Relaxed surfaces of NiZn3 (Pm-3m)

Miller indices refer to the conventional cell with roughly a = 3.7 Å. A slab's termination, or an adsorbate's site, needn't be the most stable one. Unless it was free, the lattice is the bulk crystal's, which may come from another functional.

A (111) slab with H added as an adsorbate (HNi4Zn12), relaxed in RPBE with the first 8 atoms held:
17
Lattice="5.3622 0 0 2.6811 4.6438 0 0 0 20.5473" pbc="T T F"
Zn 1.358 0.784 5.551
Zn 4.004 0.784 5.551
Zn 2.681 3.075 5.551
Ni 5.362 3.096 5.889
Zn 5.362 1.546 7.884
Zn 4.02 3.871 7.884
Zn 6.705 3.871 7.884
Ni 2.681 1.548 8.105
Ni 2.681 4.626 9.958
Zn 2.681 0.013 10.155
Zn 4.035 2.324 10.175
Zn 6.689 2.324 10.175
Ni 5.362 3.177 12.254
Zn 2.681 3.139 12.398
Zn 1.28 0.828 12.5
Zn 4.082 0.828 12.5
H 5.362 4.343 13.344

A (111) slab with H added as an adsorbate (HNi4Zn12), relaxed in RPBE with the first 8 atoms held:
17
Lattice="5.3622 0 0 2.6811 4.6438 0 0 0 20.5473" pbc="T T F"
Zn 1.358 0.784 5.551
Zn 4.004 0.784 5.551
Zn 2.681 3.075 5.551
Ni 5.362 3.096 5.889
Zn 5.362 1.546 7.884
Zn 4.02 3.871 7.884
Zn 6.705 3.871 7.884
Ni 2.681 1.548 8.105
Ni 0 0 9.966
Zn 4.03 2.327 10.152
Zn 6.694 2.327 10.152
Zn 5.362 4.634 10.152
Ni 5.362 3.096 12.254
Zn 1.323 0.764 12.439
Zn 4.039 0.764 12.439
Zn 2.681 3.116 12.439
H 5.362 3.096 13.745
